Relaxed structures from a DFT study of these cases:
- MoO2Cl2 adsorbed on a full inhibitor layer of butanethiol (bound by BuSH → C4H9S* + H*; 0.7 per nm²) on dried amorphous SiO2, with strained, exposed Si and 1.4 free OH per nm²
- the reaction MoO2Cl2 → MoO2Cl2* (in which the surface's O-Si bond parts) at a full inhibitor layer of butanethiol (bound by BuSH → C4H9S* + H*; 0.7 per nm²) on dried amorphous SiO2, with strained, exposed Si and 1.4 free OH per nm²
- the reaction [C4H9S]* + MoO2Cl2 → Cl* + [C4H9S]MoO2Cl at a full inhibitor layer of butanethiol (bound by BuSH → C4H9S* + H*; 0.7 per nm²) on dried amorphous SiO2, with strained, exposed Si and 1.4 free OH per nm²

They can include metastable forms and reference structures, such as a clean host or a free molecule. Learned potentials proposed many of the starting structures, and made any amorphous part.

A slab (C4H18O58SSi29), relaxed in r2SCAN+rVV10 with the first 34 atoms held:
110
Lattice="12.0481 0 0 -0.1842 12.0409 0 0 0 25" pbc="T T F"
H 6.495 8.504 6
H 1.397 2.37 6.221
H 5.891 4.253 6.189
H 11.44 11.547 6.235
O 0.269 11.591 6.618
O 0.771 2.226 6.933
O 8.161 3.645 7.092
H 10.633 4.226 7.212
Si 6.606 3.958 7.436
Si 6.571 8.685 7.449
Si 0.771 0.764 7.654
O 7.192 10.182 7.744
H 2.94 4.14 7.884
Si 9.444 3.98 8.027
O 5.941 2.668 8.148
O 7.549 7.546 8.092
O 5.076 8.57 8.086
O 2.237 0.405 8.21
O 6.488 5.182 8.481
O 9.145 0.083 8.704
O 11.695 0.874 8.784
O 9.067 5.368 8.81
O 3.884 10.753 8.875
O 9.703 2.679 8.951
Si 7.654 6.183 8.968
Si 7.948 10.878 9.001
Si 3.326 0.06 9.347
Si 10.2 1.178 9.301
Si 4.285 9.267 9.312
O 8.806 9.659 9.647
O 2.968 8.441 9.835
O 6.863 11.426 10.101
O 5.329 9.28 10.562
O 2.308 11.819 10.685
Si 3.094 4.315 9.326
O 3.145 5.904 9.498
Si 5.37 2.488 9.629
O 4.467 1.155 9.662
O 4.439 3.735 10.013
O 1.879 3.604 10.116
O 6.683 2.549 10.55
O 7.339 6.402 10.542
Si 2.858 7.034 10.587
O 10.437 1.149 10.892
O 1.378 6.759 11.194
Si 9.07 9.468 11.269
O 11.786 3.393 11.415
Si 1.346 3.356 11.619
O 10.505 10.08 11.646
O 9.116 3.249 11.684
O 4.058 7.126 11.682
Si 7.084 11.582 11.717
Si 7.71 2.435 11.761
Si 10.543 2.468 11.826
O 8.953 7.944 11.796
O 8.139 0.883 11.905
Si 7.661 6.972 12.02
Si 4.997 8.435 11.967
Si 1.946 0.298 12.107
O 7.967 10.302 12.127
O 1.923 1.935 12.187
O 0.251 11.845 12.298
O 6.397 7.865 12.544
O 1.749 4.604 12.603
Si 1.132 6.123 12.673
O 5.871 11.77 12.79
Si 11.312 10.725 12.884
O 4.195 9.395 12.995
O 6.945 2.847 13.098
O 7.954 5.81 13.112
O 11.657 6.034 13.23
O 2.64 11.608 13.245
O 10.863 2.037 13.343
O 0.1 9.503 13.526
O 1.831 7.257 13.622
O 10.332 11.512 13.949
Si 3.383 10.377 14.008
H 3.18 2.864 14.381
Si 1.044 8.486 14.371
Si 10.314 1.023 14.472
Si 5.877 11.839 14.459
Si 7.467 2.398 14.566
O 8.744 1.38 14.679
Si 8.2 5.453 14.7
H 1.056 2.086 14.839
Si 11.321 6.195 14.842
O 2.283 9.475 14.848
H 7.939 11.054 14.86
O 4.472 11.161 14.936
O 6.269 1.348 15.017
O 9.724 5.963 15.021
O 7.018 10.852 15.047
O 7.941 3.869 15.131
H 4.548 3.549 15.243
C 3.496 3.276 15.341
O -0.054 7.65 15.286
H 1.32 0.471 15.535
H 2.929 4.195 15.509
H 7.055 7.195 15.527
O 7.145 6.246 15.631
O 0.055 5.074 15.713
C 0.991 1.49 15.75
H 11.663 4.228 15.861
H 3.729 1.32 16.233
S 11.274 1.453 16.29
C 3.289 2.289 16.485
C 1.82 2.104 16.869
H 1.397 3.079 17.134
H 3.82 2.644 17.373
H 1.742 1.471 17.757

A slab (C4Cl2H18MoO60SSi29), relaxed in r2SCAN+rVV10 with the first 34 atoms held:
115
Lattice="12.0481 0 0 -0.1842 12.0409 0 0 0 25" pbc="T T F"
H 6.495 8.504 6
H 1.397 2.37 6.221
H 5.891 4.253 6.189
H 11.44 11.547 6.235
O 0.269 11.591 6.618
O 0.771 2.226 6.933
O 8.161 3.645 7.092
H 10.633 4.226 7.212
Si 6.606 3.958 7.436
Si 6.571 8.685 7.449
Si 0.771 0.764 7.654
O 7.192 10.182 7.744
H 2.94 4.14 7.884
Si 9.444 3.98 8.027
O 5.941 2.668 8.148
O 7.549 7.546 8.092
O 5.076 8.57 8.086
O 2.237 0.405 8.21
O 6.488 5.182 8.481
O 9.145 0.083 8.704
O 11.695 0.874 8.784
O 9.067 5.368 8.81
O 3.884 10.753 8.875
O 9.703 2.679 8.951
Si 7.654 6.183 8.968
Si 7.948 10.878 9.001
Si 3.326 0.06 9.347
Si 10.2 1.178 9.301
Si 4.285 9.267 9.312
O 8.806 9.659 9.647
O 2.968 8.441 9.835
O 6.863 11.426 10.101
O 5.329 9.28 10.562
O 2.308 11.819 10.685
Si 3.094 4.318 9.326
O 3.169 5.908 9.497
Si 5.371 2.486 9.629
O 4.473 1.151 9.662
O 4.433 3.726 10.017
O 1.868 3.63 10.118
O 6.692 2.561 10.539
O 7.345 6.403 10.544
Si 2.867 7.034 10.586
O 10.443 1.155 10.895
O 1.384 6.749 11.182
Si 9.079 9.469 11.262
O 11.793 3.395 11.447
Si 1.357 3.357 11.626
O 10.526 10.069 11.604
O 9.126 3.25 11.702
O 4.058 7.133 11.691
Si 7.089 11.588 11.714
Si 7.712 2.444 11.755
Si 10.551 2.464 11.841
O 8.956 7.95 11.799
O 8.141 0.893 11.894
Si 7.665 6.975 12.022
Si 4.998 8.444 11.974
Si 1.952 0.299 12.11
O 7.988 10.316 12.127
O 1.937 1.935 12.162
O 0.249 11.857 12.301
O 6.399 7.867 12.546
O 1.765 4.606 12.612
Si 1.132 6.121 12.662
Si 11.323 10.71 12.849
O 5.882 11.773 12.788
O 4.205 9.406 13.002
O 6.934 2.862 13.084
O 7.971 5.817 13.116
O 11.652 6.03 13.207
O 2.643 11.605 13.243
O 10.867 2.019 13.365
O 0.114 9.495 13.489
O 1.826 7.246 13.619
O 10.283 11.467 13.888
Si 3.382 10.385 14.022
Si 10.267 0.959 14.414
Si 1.049 8.49 14.357
Si 5.877 11.843 14.46
O 8.728 1.382 14.635
Si 7.452 2.402 14.551
Si 8.226 5.446 14.698
H 7.924 10.935 14.701
Si 11.347 6.203 14.824
O 2.29 9.457 14.829
O 4.48 11.166 14.938
O 6.255 1.362 15.002
H 3.465 4.79 14.981
O 9.761 5.917 15.024
O 7.028 10.861 15.04
O 7.935 3.867 15.125
O -0.073 7.675 15.263
S 2.502 2.695 15.393
H 4.14 6.895 15.453
H 7.08 7.202 15.511
O 7.184 6.255 15.633
H 4.659 3.692 15.7
H -0.015 4.212 15.664
O 0.173 5.154 15.696
C 3.642 4.08 15.791
Cl 11.223 1.169 16.188
C 3.966 7.108 16.51
H 2.917 7.393 16.624
O 2.069 11.801 16.617
H 4.569 7.98 16.774
Mo 2.741 1.273 17.18
C 3.401 4.705 17.156
H 2.348 4.991 17.238
H 5.345 5.635 17.274
C 4.297 5.919 17.404
O 4.372 1.242 17.608
H 3.597 3.957 17.932
H 4.179 6.213 18.45
Cl 1.476 1.9 18.957

A slab (ClH9O58Si29), relaxed in r2SCAN+rVV10 with the first 34 atoms held:
97
Lattice="12.0481 0 0 -0.1842 12.0409 0 0 0 25" pbc="T T F"
H 6.495 8.504 6
H 1.397 2.37 6.221
H 5.891 4.253 6.189
H 11.44 11.547 6.235
O 0.269 11.591 6.618
O 0.771 2.226 6.933
O 8.161 3.645 7.092
H 10.633 4.226 7.212
Si 6.606 3.958 7.436
Si 6.571 8.685 7.449
Si 0.771 0.764 7.654
O 7.192 10.182 7.744
H 2.94 4.14 7.884
Si 9.444 3.98 8.027
O 5.941 2.668 8.148
O 7.549 7.546 8.092
O 5.076 8.57 8.086
O 2.237 0.405 8.21
O 6.488 5.182 8.481
O 9.145 0.083 8.704
O 11.695 0.874 8.784
O 9.067 5.368 8.81
O 3.884 10.753 8.875
O 9.703 2.679 8.951
Si 7.654 6.183 8.968
Si 7.948 10.878 9.001
Si 3.326 0.06 9.347
Si 10.2 1.178 9.301
Si 4.285 9.267 9.312
O 8.806 9.659 9.647
O 2.968 8.441 9.835
O 6.863 11.426 10.101
O 5.329 9.28 10.562
O 2.308 11.819 10.685
Si 3.094 4.314 9.328
O 3.156 5.905 9.496
Si 5.373 2.486 9.631
O 4.472 1.152 9.661
O 4.44 3.731 10.013
O 1.879 3.613 10.126
O 6.69 2.548 10.549
O 7.341 6.405 10.543
Si 2.864 7.032 10.585
O 10.435 1.145 10.893
O 1.386 6.753 11.193
Si 9.078 9.462 11.263
O 11.794 3.381 11.44
Si 1.356 3.354 11.634
O 10.526 10.058 11.604
O 9.125 3.244 11.699
O 4.064 7.126 11.681
Si 7.086 11.589 11.709
Si 7.712 2.439 11.766
Si 10.55 2.455 11.84
O 8.95 7.947 11.804
O 8.141 0.885 11.911
Si 7.658 6.971 12.024
Si 4.995 8.439 11.97
Si 1.949 0.299 12.11
O 7.982 10.311 12.135
O 1.938 1.935 12.19
O 0.248 11.852 12.285
O 6.401 7.878 12.546
O 1.757 4.605 12.614
Si 1.139 6.124 12.674
Si 11.323 10.71 12.845
O 5.864 11.761 12.768
O 4.198 9.398 13
O 6.94 2.849 13.098
O 7.952 5.815 13.12
O 11.658 6.04 13.218
O 2.638 11.601 13.243
O 10.865 2.003 13.356
O 0.123 9.503 13.491
O 1.835 7.259 13.622
O 10.28 11.46 13.875
Si 3.386 10.383 14.016
H 7.694 10.528 14.311
Si 10.273 0.947 14.419
Si 1.052 8.495 14.363
Si 5.886 11.839 14.44
Si 7.462 2.403 14.57
O 8.759 1.423 14.679
Si 8.207 5.457 14.709
Si 11.333 6.215 14.831
O 2.289 9.475 14.849
O 4.482 11.17 14.931
O 6.273 1.339 15.013
O 9.741 5.95 15.015
O 7.102 10.905 14.97
O 7.924 3.88 15.134
O -0.069 7.68 15.267
O 7.173 6.264 15.65
H 7.137 7.221 15.601
O 0.117 5.142 15.711
H 11.862 4.232 15.756
Cl 11.333 1.143 16.137

A molecule (C4ClH9MoO2S), relaxed in r2SCAN+rVV10:
18
C4ClH9MoO2S
C -0.361 1.439 1.674
C -1.265 0.222 1.514
C -1.078 -0.51 0.183
C 0.292 -1.153 0.068
S 0.513 -2.01 -1.551
H 0.693 1.163 1.743
H -0.469 2.117 0.824
H -0.608 1.992 2.58
H -2.309 0.538 1.578
H -1.106 -0.476 2.343
H -1.842 -1.284 0.071
H -1.211 0.196 -0.641
H 0.436 -1.937 0.815
H 1.097 -0.429 0.202
Mo 1.509 -0.287 -2.686
O 0.701 1.131 -2.249
O 1.302 -0.589 -4.328
Cl 3.706 -0.123 -2.141
